Relaxed structures: R-3m BaTiF6(10-10) on F-43m BN(110)

1 cell of BaTiF6(10-10) on 6 of BN(110), with [0001] along [001]; the film is strained by +4.3% and +0.6% in the plane and −1.1% along its normal. The learned potential PET-MAD placed the film on the substrate, for up to three pairs of terminations. DFT then relaxed up to 6 Å on each side of the interface, with the rest of the substrate held and the rest of the film rigid, and the same atoms of each slab alone.

The strained slab of R-3m BaTiF6(10-10) alone (9 Ba, 54 F and 9 Ti atoms), relaxed in r2SCAN+rVV10:
72
Lattice="0 7.2211 0 -7.6592 0 0 0 0 33.6" pbc="T T F"
F -3.748 5.136 6.997
F -4.992 0.382 7.665
F -2.505 0.373 7.684
Ti -3.757 6.409 8.334
Ba -3.76 2.768 8.568
F -7.582 0.352 9.073
F -5.117 5.308 9.124
F -2.414 5.302 9.147
F -6.299 2.726 9.596
F -1.222 2.722 9.595
F -3.765 0.27 9.924
Ti -7.589 1.595 10.41
Ba -7.584 5.244 10.506
F -3.769 2.896 11.129
F -1.247 0.569 11.245
F -6.272 0.573 11.251
F -7.59 2.82 11.872
F -5.057 5.168 11.873
F -2.449 5.166 11.902
Ba -3.759 0.428 12.574
Ti -3.762 4.052 12.628
F -7.59 5.339 13.193
F -5.067 2.938 13.35
F -2.466 2.906 13.334
F -6.302 0.348 13.961
F -1.246 0.38 13.975
F -3.78 5.171 14.115
Ba -7.599 2.85 14.703
Ti -7.6 6.458 14.703
F -3.76 0.525 15.291
F -6.296 5.313 15.432
F -1.238 5.346 15.447
F -5.075 2.787 16.073
F -2.472 2.755 16.059
F -7.609 0.357 16.213
Ti -3.77 1.644 16.8
Ba -3.77 5.257 16.8
F -7.59 2.932 17.388
F -5.067 0.531 17.545
F -2.466 0.499 17.529
F -6.302 5.162 18.156
F -1.246 5.194 18.17
F -3.78 2.764 18.311
Ba -7.599 0.443 18.898
Ti -7.6 4.051 18.898
F -3.76 5.339 19.486
F -6.296 2.906 19.627
F -1.238 2.938 19.642
F -2.472 0.348 20.254
F -5.075 0.38 20.268
F -7.609 5.171 20.408
Ti -3.778 6.459 20.974
Ba -3.778 2.868 21.051
F -7.608 0.469 21.721
F -5.085 5.347 21.712
F -2.484 5.344 21.732
F -6.296 2.722 22.351
F -1.264 2.718 22.361
F -3.768 0.397 22.469
Ba -7.608 5.257 23.119
Ti -7.604 1.685 23.189
F -3.781 3.023 23.698
F -1.226 0.548 24.005
F -6.311 0.552 23.99
F -7.599 2.907 24.54
F -5.127 5.2 24.489
F -2.419 5.202 24.495
Ba -3.773 0.514 25.027
Ti -3.774 4.097 25.295
F -2.529 2.912 25.947
F -5.004 2.904 25.965
F -3.779 5.375 26.629
